Relaxed surfaces of Ca2FeTeO6 (P21/c)

Miller indices refer to the conventional cell with roughly a = 5.5 Å, b = 5.6 Å, c = 9.5 Å, beta = 125.0°. A slab's termination, or an adsorbate's site, needn't be the most stable one. Unless it was free, the lattice is the bulk crystal's, which may come from another functional.

A (011) slab with O added as an adsorbate (8 Ca, 4 Fe, 25 O and 4 Te atoms, net moment 2 μB), relaxed in r2SCAN+U with the first 11 atoms held:
41
Lattice="5.4807 0 0 -0.1034 9.5408 0 0 0 24.1683" pbc="T T F"
Fe 0.224 0.523 6.852
O 1.018 4.353 7.116
Ca 2.741 2.835 7.285
O 2.126 7.321 7.296
O 2.001 0.511 7.531
O 4.952 2.123 7.6
O 4.438 8.764 7.567
Ca 0.003 6.653 7.726
O 3.962 4.643 8.001
Te 0.049 3.772 8.614
Te 2.738 8.52 8.561
O 1.639 2.818 9.344
O 0.569 5.334 9.583
O 3.752 7.297 9.615
O 1.172 8.244 9.694
O 3.306 0.417 9.847
Ca 0.103 0.71 9.839
Ca 2.844 5.199 9.976
O 4.541 3.052 10.125
Fe 2.861 2.129 10.88
Fe 0.012 6.954 10.921
O 1.382 1.067 11.776
Ca 2.59 8.547 11.77
O 4.388 5.578 11.855
O 1.859 6.386 11.888
O 4.859 8.755 11.865
O 2.45 3.732 11.995
O 4.202 1.707 12.36
Ca 0.141 3.668 12.441
Te 2.938 5.378 13.104
Te 0.006 0.477 13.189
O 1.133 8.677 13.792
O 3.51 6.981 14.01
O 1.45 4.88 14.133
O 0.671 1.903 14.196
Ca 2.904 2.362 14.201
O 4.105 4.323 14.164
O 4.017 0.178 14.466
Ca 0.141 6.474 14.946
Fe 2.606 8.355 15.043
O 1.643 7.514 16.225

A (011) slab (8 Ca, 4 Fe, 24 O and 4 Te atoms), relaxed in r2SCAN+U with the first 11 atoms held:
40
Lattice="5.4807 0 0 -0.1034 9.5408 0 0 0 24.1683" pbc="T T F"
Fe 0.224 0.523 6.852
O 1.018 4.353 7.116
Ca 2.741 2.835 7.285
O 2.126 7.321 7.296
O 2.001 0.511 7.531
O 4.952 2.123 7.6
O 4.438 8.764 7.567
Ca 0.003 6.653 7.726
O 3.962 4.643 8.001
Te 0.049 3.772 8.614
Te 2.738 8.52 8.561
O 1.622 2.835 9.287
O 0.574 5.371 9.586
O 3.693 7.256 9.666
O 1.139 8.267 9.693
Ca 0.17 0.815 9.828
O 3.377 0.348 9.854
Ca 2.844 5.11 9.994
O 4.597 3.086 10.158
Fe 2.85 2.082 10.883
Fe -0.012 6.922 10.869
Ca 2.656 8.508 11.664
O 1.307 0.758 11.928
O 2.336 3.76 11.942
O 4.316 5.651 12.049
O 1.716 6.467 12.149
O 4.19 1.487 12.406
O 4.82 8.378 12.399
Ca 0.025 3.527 12.456
Te 2.785 5.222 13.197
Te 0.004 0.418 13.352
Ca 0.025 6.6 13.983
O 3.972 4.107 14.125
O 0.651 1.932 14.218
O 1.269 4.741 14.165
Ca 2.858 2.212 14.275
O 3.275 6.645 14.442
O 0.967 8.703 14.393
O 4.077 0.271 14.722
Fe 2.768 8.4 14.803

A (011) slab with O2H added as an adsorbate (8 Ca, 4 Fe, 1 H, 26 O and 4 Te atoms, net moment 1 μB), relaxed in r2SCAN+U with the first 11 atoms held:
43
Lattice="5.4807 0 0 -0.1034 9.5408 0 0 0 24.1683" pbc="T T F"
Fe 0.224 0.523 6.852
O 1.018 4.353 7.116
Ca 2.741 2.835 7.285
O 2.126 7.321 7.296
O 2.001 0.511 7.531
O 4.952 2.123 7.6
O 4.438 8.764 7.567
Ca 0.003 6.653 7.726
O 3.962 4.643 8.001
Te 0.049 3.772 8.614
Te 2.738 8.52 8.561
O 1.625 2.845 9.265
O 0.56 5.381 9.59
Ca 0.157 0.801 9.689
O 3.702 7.254 9.669
O 1.159 8.28 9.677
O 3.381 0.348 9.854
Ca 2.841 5.119 10.019
O 4.602 3.069 10.165
Fe 2.827 2.073 10.87
Fe -0.021 6.859 10.869
Ca 2.593 8.538 11.694
O 1.144 0.877 11.76
O 2.269 3.729 11.903
O 4.329 5.519 12.113
O 1.767 6.411 12.099
O 4.858 8.298 12.309
O 4.014 1.317 12.523
Ca -0.01 3.448 12.494
Te 0.028 0.35 13.244
Te 2.76 5.123 13.189
O 1.399 8.762 13.9
Ca 0.079 6.673 13.959
O 1.199 4.753 14.147
O 0.625 1.827 14.211
O 3.832 3.918 14.151
Ca 2.87 1.975 14.416
O 3.314 6.576 14.408
O 4.18 9.434 14.751
Fe 2.788 8.22 15.085
O 0.926 7.072 16.333
H 1.28 6.252 16.708
O 1.936 8.04 16.753

A (011) slab with O2H added as an adsorbate (8 Ca, 4 Fe, 1 H, 26 O and 4 Te atoms, net moment 1 μB), relaxed in r2SCAN+U with the first 11 atoms held:
43
Lattice="5.4807 0 0 -0.1034 9.5408 0 0 0 24.1683" pbc="T T F"
Fe 0.224 0.523 6.852
O 1.018 4.353 7.116
Ca 2.741 2.835 7.285
O 2.126 7.321 7.296
O 2.001 0.511 7.531
O 4.952 2.123 7.6
O 4.438 8.764 7.567
Ca 0.003 6.653 7.726
O 3.962 4.643 8.001
Te 0.049 3.772 8.614
Te 2.738 8.52 8.561
O 1.624 2.848 9.266
O 0.559 5.381 9.591
Ca 0.157 0.8 9.654
O 3.7 7.251 9.668
O 1.163 8.282 9.671
O 3.386 0.36 9.851
Ca 2.841 5.106 10.04
O 4.593 3.077 10.176
Fe 2.822 2.077 10.916
Fe -0.001 6.843 10.859
O 1.123 0.942 11.7
Ca 2.642 8.52 11.652
O 2.247 3.747 11.914
O 1.772 6.411 12.102
O 4.313 5.537 12.189
O 4.924 8.304 12.221
Ca 5.439 3.443 12.552
O 3.978 1.241 12.658
Te 0.1 0.335 13.195
Te 2.715 5.119 13.233
O 1.566 8.786 13.747
Ca 0.017 6.716 13.911
O 0.661 1.794 14.218
O 3.756 3.888 14.192
O 1.124 4.792 14.152
O 3.24 6.572 14.51
Ca 2.872 1.927 14.652
O 4.559 9.12 14.762
Fe 2.843 8.311 15.054
H 0.526 9.215 16.049
O 2.515 0.082 16.389
O 1.233 8.768 16.568

A (011) slab with O2H added as an adsorbate (8 Ca, 4 Fe, 1 H, 26 O and 4 Te atoms, net moment 1 μB), relaxed in r2SCAN+U with the first 11 atoms held:
43
Lattice="5.4807 0 0 -0.1034 9.5408 0 0 0 24.1683" pbc="T T F"
Fe 0.224 0.523 6.852
O 1.018 4.353 7.116
Ca 2.741 2.835 7.285
O 2.126 7.321 7.296
O 2.001 0.511 7.531
O 4.952 2.123 7.6
O 4.438 8.764 7.567
Ca 0.003 6.653 7.726
O 3.962 4.643 8.001
Te 0.049 3.772 8.614
Te 2.738 8.52 8.561
O 1.627 2.846 9.267
O 0.558 5.381 9.588
Ca 0.162 0.802 9.703
O 3.698 7.252 9.671
O 1.158 8.281 9.674
O 3.384 0.344 9.859
Ca 2.835 5.114 10.014
O 4.602 3.07 10.164
Fe -0.03 6.87 10.849
Fe 2.83 2.071 10.876
Ca 2.589 8.524 11.704
O 1.175 0.845 11.773
O 2.264 3.73 11.904
O 4.302 5.54 12.101
O 1.736 6.41 12.078
O 4.849 8.312 12.305
O 4.045 1.354 12.518
Ca -0.023 3.455 12.489
Te 2.736 5.138 13.186
Te 0.034 0.356 13.252
Ca 0.023 6.643 13.896
O 1.342 8.72 13.974
O 3.831 3.957 14.146
O 1.175 4.76 14.133
O 0.649 1.835 14.205
Ca 2.886 2.007 14.432
O 3.26 6.604 14.398
O 4.17 9.484 14.734
Fe 2.801 8.256 15.125
O 2.149 8.544 16.873
O 3.374 7.829 17.26
H 3.924 8.544 17.614

A (011) slab with O2H added as an adsorbate (8 Ca, 4 Fe, 1 H, 26 O and 4 Te atoms, net moment 1 μB), relaxed in r2SCAN+U with the first 11 atoms held:
43
Lattice="5.4807 0 0 -0.1034 9.5408 0 0 0 24.1683" pbc="T T F"
Fe 0.224 0.523 6.852
O 1.018 4.353 7.116
Ca 2.741 2.835 7.285
O 2.126 7.321 7.296
O 2.001 0.511 7.531
O 4.952 2.123 7.6
O 4.438 8.764 7.567
Ca 0.003 6.653 7.726
O 3.962 4.643 8.001
Te 0.049 3.772 8.614
Te 2.738 8.52 8.561
O 1.626 2.847 9.266
O 0.557 5.382 9.59
Ca 0.158 0.802 9.672
O 3.7 7.252 9.669
O 1.159 8.279 9.671
O 3.383 0.352 9.855
Ca 2.836 5.113 10.023
O 4.6 3.07 10.169
Fe 2.827 2.074 10.898
Fe -0.02 6.858 10.856
O 1.142 0.881 11.729
Ca 2.603 8.528 11.681
O 2.258 3.744 11.898
O 4.319 5.534 12.144
O 1.764 6.41 12.093
O 4.868 8.302 12.278
Ca -0.022 3.444 12.517
O 4.005 1.303 12.589
Te 0.062 0.345 13.222
Te 2.736 5.119 13.205
Ca 0.035 6.67 13.897
O 1.44 8.729 13.85
O 1.162 4.774 14.143
O 0.676 1.815 14.199
O 3.803 3.915 14.164
O 3.273 6.579 14.463
Ca 2.924 1.945 14.586
O 4.347 9.354 14.776
Fe 2.826 8.271 15.07
H 1.003 0.477 16.237
O 1.951 0.505 16.458
O 2.132 8.647 16.777

A (011) slab (8 Ca, 4 Fe, 24 O and 4 Te atoms), relaxed in r2SCAN+U with the first 11 atoms held:
40
Lattice="5.4807 0 0 -0.1034 9.5408 0 0 0 24.1683" pbc="T T F"
Fe 0.224 0.523 6.852
O 1.018 4.353 7.116
Ca 2.741 2.835 7.285
O 2.126 7.321 7.296
O 2.001 0.511 7.531
O 4.952 2.123 7.6
O 4.438 8.764 7.567
Ca 0.003 6.653 7.726
O 3.962 4.643 8.001
Te 0.049 3.772 8.614
Te 2.738 8.52 8.561
O 1.623 2.844 9.289
O 0.564 5.382 9.596
O 3.686 7.247 9.679
O 1.155 8.288 9.681
Ca 0.171 0.81 9.847
O 3.39 0.338 9.852
Ca 2.846 5.091 10.02
O 4.594 3.089 10.156
Fe 2.85 2.055 10.86
Fe -0.024 6.88 10.865
Ca 2.648 8.451 11.644
O 1.335 0.708 11.968
O 2.298 3.683 11.956
O 4.272 5.565 12.065
O 1.703 6.405 12.131
O 4.209 1.421 12.344
O 4.842 8.309 12.337
Ca -0.012 3.475 12.477
Te 2.749 5.154 13.207
Te 5.462 0.351 13.336
Ca -0.019 6.539 13.953
O 3.915 4.024 14.14
O 0.59 1.859 14.235
Ca 2.799 2.125 14.189
O 1.218 4.689 14.159
O 3.244 6.577 14.446
O 0.891 8.631 14.419
O 4.002 0.188 14.637
Fe 2.699 8.322 14.791
